Relaxed surfaces of MnMgMo2O8 (C2/m)

Miller indices refer to the conventional cell with roughly a = 8.7 Å, b = 5.8 Å, c = 6.5 Å, beta = 90.2°. A slab's termination, or an adsorbate's site, needn't be the most stable one. Unless it was free, the lattice is the bulk crystal's, which may come from another functional.

A (10-1) slab (8 Mg, 8 Mn, 16 Mo and 64 O atoms), relaxed in r2SCAN+U:
96
Lattice="5.7895 0 0 0 21.6411 0 0 0 24.8097" pbc="T T F"
O 0 0.074 7.017
O 0 10.895 7.017
O 0 5.586 7.42
O 0 16.406 7.42
O 1.43 8.178 7.491
O 4.359 8.178 7.491
O 1.43 18.998 7.491
O 4.359 18.998 7.491
Mo 0 7.291 7.996
Mo 0 18.112 7.996
Mg 2.895 9.039 8.516
Mg 2.895 19.859 8.516
Mn 0 4.046 8.644
Mn 0 14.866 8.644
Mo 0 0.336 8.679
Mo 0 11.157 8.679
O 0 2.098 8.94
O 0 12.918 8.94
O 1.518 10.426 9.387
O 4.272 10.426 9.387
O 1.518 21.246 9.387
O 4.272 21.246 9.387
O 0 7.253 9.75
O 0 18.073 9.75
O 2.895 2.258 9.934
O 2.895 13.078 9.934
O 2.895 7.666 10.004
O 2.895 18.486 10.004
O 1.413 4.737 10.058
O 4.376 4.737 10.058
O 1.413 15.558 10.058
O 4.376 15.558 10.058
Mo 2.895 3.865 10.599
Mo 2.895 14.686 10.599
Mn 2.895 0.361 10.905
Mn 2.895 11.181 10.905
Mg 0 5.899 11.199
Mg 0 16.72 11.199
Mo 2.895 7.745 11.735
Mo 2.895 18.565 11.735
O 2.895 9.434 12.154
O 2.895 20.254 12.154
O 2.895 3.755 12.327
O 2.895 14.575 12.328
O 1.476 1.148 12.431
O 4.314 1.148 12.431
O 1.419 6.924 12.379
O 4.37 6.924 12.379
O 1.476 11.969 12.431
O 4.314 11.969 12.431
O 1.419 17.744 12.379
O 4.37 17.744 12.379
O 0 4.317 12.482
O 0 15.138 12.482
O 0 9.459 12.655
O 0 20.279 12.655
Mo 0 0.327 13.075
Mo 0 11.148 13.074
Mg 2.895 2.173 13.611
Mg 2.895 12.993 13.611
Mn 0 7.711 13.905
Mn 0 18.532 13.905
Mo 0 4.207 14.211
Mo 0 15.027 14.21
O 0 0.406 14.806
O 1.481 3.334 14.752
O 4.308 3.334 14.752
O 0 11.227 14.805
O 1.482 14.155 14.752
O 4.308 14.155 14.752
O 0 5.814 14.876
O 0 16.635 14.876
O 2.895 0.819 15.06
O 2.895 11.64 15.06
O 1.377 8.466 15.423
O 4.413 8.466 15.423
O 1.377 19.287 15.423
O 4.413 19.287 15.423
O 2.895 5.974 15.87
O 2.895 16.795 15.87
Mo 2.895 7.736 16.131
Mo 2.895 18.556 16.131
Mn 2.895 4.026 16.166
Mn 2.895 14.846 16.166
Mg 0 9.853 16.293
Mg 0 20.674 16.293
Mo 2.895 0.781 16.814
Mo 2.895 11.601 16.814
O 1.464 10.714 17.319
O 4.325 10.714 17.319
O 1.465 21.535 17.319
O 4.325 21.535 17.319
O 2.895 2.486 17.389
O 2.895 13.307 17.389
O 2.895 7.998 17.793
O 2.895 18.818 17.793

A (112) slab (8 Mg, 8 Mn, 16 Mo and 64 O atoms), relaxed in r2SCAN+U:
96
Lattice="10.4506 0 0 1.161 11.6302 0 0 0 26.3567" pbc="T T F"
O 3.313 10.526 7.039
O 8.539 10.526 7.039
O 3.634 3.031 8.572
O 8.859 3.031 8.572
Mo 3.701 11.02 8.615
Mo 8.926 11.02 8.615
O 4.171 0.053 8.658
O 9.396 0.053 8.658
O 2.558 5.776 8.705
O 7.784 5.776 8.705
O 1.518 0.723 9.145
O 6.743 0.723 9.145
Mg 5.084 1.75 9.216
Mg 10.309 1.75 9.216
Mn 3.217 7.557 9.336
Mn 8.443 7.557 9.336
Mo 2.657 4.168 9.48
Mo 7.882 4.168 9.48
O 3.58 9.512 9.731
O 8.806 9.512 9.731
O 1.004 3.516 9.821
O 6.23 3.516 9.821
O 5.056 6.811 9.933
O 10.282 6.811 9.933
O 3.471 4.42 11.005
O 8.697 4.42 11.005
O 4.607 1.644 11.21
O 9.833 1.644 11.21
O 2.23 7.678 11.242
O 7.455 7.678 11.241
O 1.45 10.51 11.391
O 6.675 10.51 11.391
Mo 5.764 7.118 11.505
Mo 10.989 7.118 11.505
Mn 5.243 3.62 11.812
Mn 10.468 3.619 11.812
Mg 3.166 9.487 11.789
Mg 8.391 9.487 11.789
Mo 4.619 0.129 12.193
Mo 9.844 0.129 12.193
O 4.843 8.375 12.261
O 10.069 8.375 12.261
O 5.767 5.628 12.51
O 10.992 5.628 12.51
O 4.096 11.201 12.517
O 9.321 11.201 12.517
O 1.763 2.779 12.658
O 6.989 2.779 12.658
O 0.198 0.467 13.698
O 5.424 0.467 13.698
O 4.252 3.676 13.84
O 9.478 3.676 13.84
O 2.581 9.249 13.847
O 7.807 9.249 13.847
O 3.505 6.502 14.096
O 8.73 6.502 14.096
Mo 2.568 3.117 14.163
Mo 7.794 3.117 14.163
Mn 3.105 11.257 14.544
Mn 8.33 11.257 14.544
Mg 5.182 5.39 14.567
Mg 10.407 5.39 14.568
Mo 2.584 7.759 14.852
Mo 7.809 7.759 14.852
O 1.673 4.367 14.966
O 6.898 4.367 14.966
O 2.58 1.603 15.147
O 7.805 1.603 15.147
O 0.893 7.198 15.115
O 6.118 7.198 15.115
O 4.877 10.456 15.351
O 10.102 10.456 15.352
O 3.292 8.066 16.424
O 8.517 8.066 16.424
O 2.118 11.361 16.536
O 7.344 11.361 16.536
O 4.768 5.365 16.625
O 9.993 5.365 16.625
Mo 5.691 10.709 16.877
Mo 10.916 10.709 16.877
Mn 5.131 7.32 17.021
Mn 10.356 7.32 17.021
Mg 2.103 1.497 17.14
Mg 7.328 1.497 17.14
O 0.444 2.524 17.211
O 5.669 2.524 17.211
O 3.016 3.194 17.698
O 8.241 3.194 17.699
Mo 4.647 3.857 17.742
Mo 9.872 3.857 17.742
O 5.79 9.101 17.652
O 11.015 9.101 17.652
O 3.553 0.216 17.785
O 8.778 0.216 17.785
O 5.035 4.351 19.318
O 10.26 4.351 19.318

A (11-2) slab (8 Mg, 8 Mn, 16 Mo and 64 O atoms), relaxed in r2SCAN+U:
96
Lattice="10.4506 0 0 -1.2174 11.5991 0 0 0 26.4124" pbc="T T F"
O 4.114 3.25 7.001
O 9.341 3.251 7.001
O 1.013 2.24 8.589
O 6.238 2.241 8.589
Mo 4.579 2.848 8.58
Mo 9.805 2.848 8.58
O -0.823 10.767 8.559
O 4.402 10.767 8.559
O 3.4 8.008 8.779
O 8.625 8.008 8.779
Mn 1.9 0.468 9.187
Mn 7.125 0.468 9.187
O 3.62 1.505 9.224
O 8.845 1.505 9.223
Mg 4.117 6.32 9.451
Mg 9.342 6.32 9.451
Mo 3.497 9.62 9.536
Mo 8.723 9.62 9.536
O 4.44 4.381 9.645
O 9.665 4.38 9.645
O 0.679 6.977 9.937
O 5.905 6.977 9.937
O 1.844 10.228 9.935
O 7.069 10.228 9.935
O -0.836 9.414 11.019
O 4.39 9.414 11.019
O 3.136 6.206 11.213
O 8.362 6.207 11.213
O 1.446 0.527 11.312
O 6.671 0.527 11.311
O 2.29 3.298 11.392
O 7.516 3.298 11.392
Mo 1.441 6.749 11.494
Mo 6.666 6.749 11.494
Mn 4.089 4.305 11.801
Mn 9.315 4.305 11.801
Mg 0.864 10.204 11.817
Mg 6.09 10.204 11.816
Mo 1.481 2.043 12.285
Mo 6.706 2.043 12.285
O 0.576 5.493 12.325
O 5.802 5.493 12.325
O 1.429 8.263 12.451
O 6.654 8.263 12.451
O -0.205 2.571 12.669
O 5.021 2.571 12.669
O 2.55 11.007 12.664
O 7.775 11.007 12.665
O 2.372 1.776 13.748
O 7.597 1.777 13.748
O -0.099 10.213 13.744
O 5.126 10.212 13.744
O 3.493 4.52 13.962
O 8.718 4.52 13.962
O 4.345 7.29 14.087
O 9.57 7.29 14.087
Mo 3.441 10.741 14.127
Mo 8.666 10.741 14.127
Mg 4.057 2.579 14.596
Mg 9.282 2.579 14.596
Mn 0.832 8.478 14.612
Mn 6.057 8.478 14.612
Mo 3.481 6.034 14.919
Mo 8.706 6.034 14.919
O 2.631 9.485 15.021
O 7.857 9.485 15.021
O 4.693 0.658 15.101
O 9.918 0.658 15.101
O 1.785 6.577 15.199
O 7.01 6.577 15.199
O 0.532 3.369 15.393
O 5.757 3.369 15.393
O 3.078 2.555 16.478
O 8.303 2.555 16.478
O 4.242 5.806 16.475
O 9.467 5.806 16.475
O 0.481 8.403 16.767
O 5.707 8.403 16.767
Mo 1.424 3.164 16.877
Mo 6.649 3.164 16.877
Mg 0.804 6.463 16.962
Mg 6.03 6.463 16.962
Mn 4.239 0.717 17.225
Mn 9.464 0.717 17.225
O 1.301 11.278 17.188
O 6.527 11.278 17.189
O 1.521 4.776 17.633
O 6.747 4.776 17.633
Mo 0.342 9.935 17.832
Mo 5.567 9.935 17.832
O 3.908 10.543 17.823
O 9.134 10.542 17.823
O 0.519 2.016 17.854
O 5.744 2.016 17.854
O 0.807 9.533 19.411
O 6.031 9.532 19.412
